Relaxed structures: Cmcm ScGe(010) on Pnma GdScO3(001)

6 cells of ScGe(010) on 2 of GdScO3(001), with [100] along [010]; the film is strained by +1.8% and −1.3% in the plane and +0.2% along its normal. The learned potential PET-MAD placed the film on the substrate, for up to three pairs of terminations. DFT then relaxed up to 6 Å on each side of the interface, with the rest of the substrate held and the rest of the film rigid, and the same atoms of each slab alone.

The interface (28 Gd, 36 Ge, 84 O and 64 Sc atoms), relaxed in r2SCAN+rVV10:
212
Lattice="0 7.9097 0 -11.4804 0 0 0 0 46.08" pbc="T T F"
O -9.386 0.186 6.737
O -3.645 0.186 6.737
O -9.389 3.765 6.731
O -3.649 3.765 6.731
O -11.149 5.931 6.991
O -5.408 5.931 6.991
Gd -8.39 1.98 7.462
Gd -2.65 1.98 7.462
Sc -11.256 3.996 7.507
Sc -5.516 3.996 7.507
Gd -8.874 5.934 7.511
Gd -3.134 5.934 7.511
Sc -11.255 7.867 7.513
Sc -5.515 7.867 7.513
O -6.112 1.976 7.783
O -0.372 1.976 7.783
O -7.402 4.5 8.576
O -1.661 4.5 8.576
O -7.397 7.359 8.578
O -1.657 7.359 8.578
O -10.391 4.39 9.264
O -4.651 4.39 9.264
O -10.386 7.461 9.263
O -4.645 7.461 9.263
O -8.949 1.977 9.533
O -3.209 1.977 9.533
Gd -6.106 5.927 10.044
Gd -0.365 5.927 10.044
Sc -8.571 3.97 10.205
Sc -2.831 3.97 10.205
Sc -8.569 7.892 10.206
Sc -2.829 7.892 10.206
Gd -11.106 1.979 10.319
Gd -5.366 1.979 10.319
O -8.273 5.932 10.911
O -2.533 5.932 10.911
O -6.858 0.579 11.249
O -1.118 0.579 11.249
O -6.858 3.38 11.248
O -1.118 3.38 11.248
O -9.724 0.512 11.863
O -3.983 0.512 11.863
O -9.724 3.443 11.863
O -3.983 3.443 11.863
O -11.181 5.932 12.224
O -5.441 5.932 12.224
Gd -8.252 1.977 12.805
Gd -2.512 1.977 12.805
Sc -5.74 0 12.904
Sc 0 0 12.904
Sc -5.74 3.955 12.904
Sc 0 3.955 12.904
Gd -8.968 5.932 13.004
Gd -3.228 5.932 13.004
O -6.04 1.977 13.584
O -0.299 1.977 13.584
O -7.497 4.467 13.945
O -1.757 4.467 13.945
O -7.497 7.398 13.945
O -1.757 7.398 13.945
O -10.367 4.467 14.589
O -4.627 4.467 14.589
O -10.367 7.398 14.589
O -4.627 7.398 14.589
O -8.91 1.977 14.95
O -3.169 1.977 14.95
Gd -6.098 5.932 15.53
Gd -0.358 5.932 15.53
Sc -8.61 0 15.63
Sc -2.87 0 15.63
Sc -8.61 3.955 15.63
Sc -2.87 3.955 15.63
Gd -11.122 1.977 15.729
Gd -5.382 1.977 15.729
O -8.311 5.932 16.31
O -2.571 5.932 16.31
O -6.854 0.512 16.671
O -1.113 0.512 16.671
O -6.854 3.443 16.671
O -1.113 3.443 16.671
O -9.724 0.512 17.315
O -3.983 0.512 17.315
O -9.724 3.443 17.315
O -3.983 3.443 17.315
O -11.181 5.932 17.675
O -5.441 5.932 17.675
Gd -8.252 1.977 18.256
Gd -2.512 1.977 18.256
Sc -5.74 0 18.355
Sc 0 0 18.355
Sc -5.74 3.955 18.355
Sc 0 3.955 18.355
Gd -8.968 5.932 18.455
Gd -3.228 5.932 18.455
O -6.04 1.977 19.036
O -0.299 1.977 19.036
O -7.497 4.467 19.396
O -1.757 4.467 19.396
O -7.497 7.398 19.396
O -1.757 7.398 19.396
O -4.56 4.502 19.969
O -4.561 7.362 19.969
O -10.36 4.44 20.056
O -10.36 7.425 20.056
O -3.193 1.977 20.42
O -8.869 1.977 20.488
Gd -6.122 5.932 20.942
Sc -2.903 0.004 21.035
Sc -2.903 3.95 21.035
Gd -0.354 5.932 20.964
Sc -8.598 3.966 21.123
Sc -8.597 7.898 21.123
Gd -11.095 1.977 21.201
Gd -5.422 1.978 21.222
O -2.549 5.932 21.708
O -6.666 0.161 21.837
O -6.666 3.794 21.837
O -8.37 5.932 21.805
O -1.093 0.46 22.07
O -1.093 3.494 22.07
O -3.992 0.498 22.76
O -3.991 3.458 22.761
O -9.684 0.427 22.899
O -9.685 3.526 22.898
O -11.226 5.932 23.214
O -5.354 5.932 23.234
Sc -5.831 0.028 23.62
Sc -5.832 3.927 23.62
O -6.315 1.977 23.692
Gd -2.484 1.977 23.697
Sc -0.107 3.959 23.759
Gd -3.149 5.93 23.794
Sc -0.108 7.904 23.76
Gd -8.842 5.932 23.977
Gd -8.515 1.977 24.175
O -0.163 1.976 24.194
O -2.092 4.112 24.724
O -2.093 7.749 24.723
O -7.524 4.205 24.776
O -7.523 7.658 24.776
Sc -2.82 3.959 26.632
Sc -2.82 7.901 26.632
Sc -6.943 4.033 26.72
Sc -6.943 7.827 26.72
Ge -4.821 5.93 26.796
Ge -4.89 1.975 26.897
Sc -10.682 0.007 27.027
Sc -10.683 3.943 27.027
Ge -8.764 1.975 27.241
Ge -1.077 1.975 27.336
Ge -8.828 5.93 27.347
Ge -1.036 5.93 27.36
Ge -6.819 1.975 29.034
Ge -3.07 1.975 28.96
Ge -3.061 5.929 28.965
Ge -6.87 5.929 29.089
Ge -10.701 1.975 29.17
Ge -10.693 5.929 29.157
Sc -4.945 3.961 29.429
Sc -4.944 7.897 29.429
Sc -8.739 0.024 29.567
Sc -1.159 0.009 29.576
Sc -8.739 3.925 29.567
Sc -1.159 3.94 29.576
Sc -10.711 1.974 31.818
Sc -6.884 1.974 31.818
Sc -3.057 1.974 31.818
Sc -10.711 5.929 31.818
Sc -6.884 5.929 31.818
Sc -3.057 5.929 31.818
Ge -8.798 3.952 32.295
Ge -4.971 3.952 32.295
Ge -1.144 3.952 32.295
Ge -8.798 7.907 32.295
Ge -4.971 7.907 32.295
Ge -1.144 7.907 32.295
Ge -10.711 3.952 34.1
Ge -6.884 3.952 34.1
Ge -3.058 3.952 34.1
Ge -10.711 7.907 34.1
Ge -6.884 7.907 34.1
Ge -3.058 7.907 34.1
Sc -8.798 1.974 34.577
Sc -4.971 1.974 34.577
Sc -1.144 1.974 34.577
Sc -8.798 5.929 34.577
Sc -4.971 5.929 34.577
Sc -1.144 5.929 34.577
Sc -10.718 3.952 36.845
Sc -6.891 3.952 36.845
Sc -3.065 3.952 36.845
Sc -10.718 7.907 36.845
Sc -6.891 7.907 36.845
Sc -3.065 7.907 36.845
Ge -8.805 1.975 37.316
Ge -4.979 1.975 37.316
Ge -1.152 1.975 37.316
Ge -8.805 5.93 37.316
Ge -4.979 5.93 37.316
Ge -1.152 5.93 37.316
Ge -10.722 1.979 39.224
Ge -6.895 1.979 39.224
Ge -3.068 1.979 39.224
Ge -10.722 5.934 39.224
Ge -6.895 5.934 39.224
Ge -3.068 5.934 39.224
Sc -8.808 0.002 39.456
Sc -4.981 0.002 39.456
Sc -1.154 0.002 39.456
Sc -8.808 3.956 39.456
Sc -4.981 3.956 39.456
Sc -1.154 3.956 39.456

The strained slab of Cmcm ScGe(010) alone (36 Ge and 36 Sc atoms), relaxed in r2SCAN+rVV10:
72
Lattice="0 7.9097 0 -11.4804 0 0 0 0 25.6" pbc="T T F"
Sc -10.832 3.951 6.524
Sc -7.005 3.951 6.524
Sc -3.179 3.951 6.524
Sc -10.832 7.906 6.524
Sc -7.005 7.906 6.524
Sc -3.179 7.906 6.524
Ge -8.919 1.973 6.737
Ge -5.092 1.973 6.737
Ge -1.265 1.973 6.737
Ge -8.919 5.928 6.737
Ge -5.092 5.928 6.737
Ge -1.265 5.928 6.737
Ge -10.832 1.972 8.687
Ge -7.005 1.972 8.687
Ge -3.178 1.972 8.687
Ge -10.832 5.927 8.687
Ge -7.005 5.927 8.687
Ge -3.178 5.927 8.687
Sc -8.918 3.949 9.143
Sc -5.092 3.949 9.143
Sc -1.265 3.949 9.143
Sc -8.918 7.904 9.143
Sc -5.092 7.904 9.143
Sc -1.265 7.904 9.143
Sc -10.831 1.971 11.424
Sc -7.004 1.971 11.424
Sc -3.177 1.971 11.424
Sc -10.831 5.926 11.424
Sc -7.004 5.926 11.424
Sc -3.177 5.926 11.424
Ge -8.918 3.948 11.9
Ge -5.091 3.948 11.9
Ge -1.264 3.948 11.9
Ge -8.918 7.903 11.9
Ge -5.091 7.903 11.9
Ge -1.264 7.903 11.9
Ge -10.831 3.948 13.706
Ge -7.004 3.948 13.706
Ge -3.177 3.948 13.706
Ge -10.831 7.903 13.706
Ge -7.004 7.903 13.706
Ge -3.177 7.903 13.706
Sc -8.917 1.971 14.183
Sc -5.09 1.971 14.183
Sc -1.264 1.971 14.183
Sc -8.917 5.926 14.183
Sc -5.09 5.926 14.183
Sc -1.264 5.926 14.183
Sc -10.838 3.949 16.451
Sc -7.011 3.949 16.451
Sc -3.184 3.949 16.451
Sc -10.838 7.904 16.451
Sc -7.011 7.904 16.451
Sc -3.184 7.904 16.451
Ge -8.925 1.972 16.922
Ge -5.098 1.972 16.922
Ge -1.271 1.972 16.922
Ge -8.925 5.926 16.922
Ge -5.098 5.926 16.922
Ge -1.271 5.926 16.922
Ge -10.841 1.976 18.83
Ge -7.015 1.976 18.83
Ge -3.188 1.976 18.83
Ge -10.841 5.93 18.83
Ge -7.015 5.93 18.83
Ge -3.188 5.93 18.83
Sc -8.928 3.953 19.062
Sc -5.101 3.953 19.062
Sc -1.274 3.953 19.062
Sc -8.928 7.908 19.062
Sc -5.101 7.908 19.062
Sc -1.274 7.908 19.062
